Relaxed structures: P63/mmc Tl(10-11) on I4/mmm Na4OI2(001)

3 cells of Tl(10-11) on 3 of Na4OI2(001), with [2-1-1-3] along [1-10]; the film is strained by +0.7% and −4.7% in the plane and +3.7% along its normal. The learned potential PET-MAD placed the film on the substrate, for up to three pairs of terminations. DFT then relaxed up to 6 Å on each side of the interface, with the rest of the substrate held and the rest of the film rigid, and the same atoms of each slab alone.

The interface (I18Na36O9Tl30), relaxed in r2SCAN+rVV10:
93
Lattice="4.6013 4.6013 0 -9.2026 4.6013 0 0 0 50.4" pbc="T T F"
I -2.303 2.3 7.642
I 2.298 2.3 7.642
I -2.303 6.901 7.642
Na -4.6 4.6 7.839
Na 0.001 4.6 7.839
Na -4.6 9.201 7.839
O 0.004 0.003 10.074
Na -0.006 2.302 10.069
Na -6.895 4.606 10.065
O -4.597 4.604 10.074
Na -2.294 4.606 10.065
O 0.004 4.604 10.074
Na 2.307 4.606 10.065
Na -4.607 6.904 10.069
Na -0.006 6.904 10.069
Na 0 0 12.319
Na -4.601 4.601 12.319
Na 0 4.601 12.319
I -2.301 2.301 12.467
I 2.301 2.301 12.467
I -2.301 6.902 12.467
I 0 0 15.536
I -4.601 4.601 15.536
I 0 4.601 15.536
Na -2.301 2.301 15.684
Na 2.301 2.301 15.684
Na -2.301 6.902 15.684
Na -4.601 2.301 17.94
O -2.301 2.301 17.94
Na 0 2.301 17.94
O 2.301 2.301 17.94
Na -6.902 4.601 17.94
Na -2.301 4.601 17.94
Na 2.301 4.601 17.94
Na -4.601 6.902 17.94
O -2.301 6.902 17.94
Na -2.301 2.301 20.196
Na 2.301 2.301 20.196
Na -2.301 6.902 20.196
I 0 0 20.343
I -4.601 4.601 20.343
I 0 4.601 20.343
I -2.301 2.301 23.413
I 2.301 2.301 23.413
I -2.301 6.902 23.413
Na 0 0 23.56
Na -4.601 4.601 23.56
Na 0 4.601 23.56
Na -4.599 2.3 25.812
Na 0.001 2.298 25.815
Na -6.899 4.604 25.819
O -4.6 4.604 25.821
Na -2.299 4.602 25.812
O 0.002 4.598 25.817
Na 2.302 4.594 25.816
Na -4.6 6.902 25.816
O -4.599 9.2 25.819
Na -9.194 4.597 28.071
Na -4.598 4.603 28.075
Na 0.002 4.593 28.069
I -2.308 2.292 28.193
I -2.283 6.906 28.214
I 2.299 2.299 28.253
Tl -1.153 0.714 31.518
Tl -4.304 6.761 31.483
Tl -2.523 3.923 31.591
Tl 0.858 3.389 31.75
Tl -6.94 4.851 31.739
Tl -0.566 6.579 31.698
Tl -4.538 4.308 34.23
Tl 1.657 5.876 34.205
Tl -6.077 7.366 34.2
Tl -2.75 7.202 34.435
Tl 0.323 1.082 34.509
Tl -1.161 4.191 34.535
Tl 1.145 3.503 36.851
Tl -6.524 5.037 36.851
Tl -0.389 6.571 36.851
Tl -1.688 1.815 37.245
Tl -3.222 4.882 37.245
Tl -4.756 7.95 37.245
Tl 0.749 1.363 39.619
Tl -0.785 4.431 39.619
Tl -2.319 7.498 39.619
Tl -3.552 2.669 39.96
Tl 2.584 4.202 39.96
Tl -5.085 5.736 39.96
Tl -1.184 2.226 42.415
Tl -2.717 5.294 42.415
Tl -4.251 8.361 42.415
Tl -5.442 3.537 42.709
Tl 0.694 5.071 42.709
Tl -6.975 6.605 42.709

The strained slab of P63/mmc Tl(10-11) alone (Tl30), relaxed in r2SCAN+rVV10:
30
Lattice="4.6013 4.6013 0 -9.2026 4.6013 0 0 0 25.6" pbc="T T F"
Tl -0.985 0.497 7.279
Tl -2.523 3.563 7.276
Tl -4.054 6.633 7.277
Tl 0.869 3.331 7.559
Tl -6.799 4.864 7.555
Tl -0.667 6.397 7.555
Tl -4.417 4.304 9.943
Tl 1.717 5.837 9.943
Tl -5.95 7.371 9.944
Tl 0.407 1.118 10.287
Tl -1.129 4.185 10.286
Tl -2.66 7.253 10.286
Tl 1.334 3.62 12.609
Tl -6.335 5.154 12.609
Tl -0.2 6.688 12.609
Tl -1.499 1.932 13.003
Tl -3.033 5 13.003
Tl -4.567 8.067 13.003
Tl 0.937 1.481 15.377
Tl -0.596 4.548 15.377
Tl -2.13 7.616 15.377
Tl -3.363 2.786 15.717
Tl 2.772 4.32 15.717
Tl -4.897 5.853 15.717
Tl -0.995 2.343 18.172
Tl -2.528 5.411 18.172
Tl -4.062 8.479 18.172
Tl -5.253 3.654 18.467
Tl 0.882 5.188 18.467
Tl -6.787 6.722 18.467
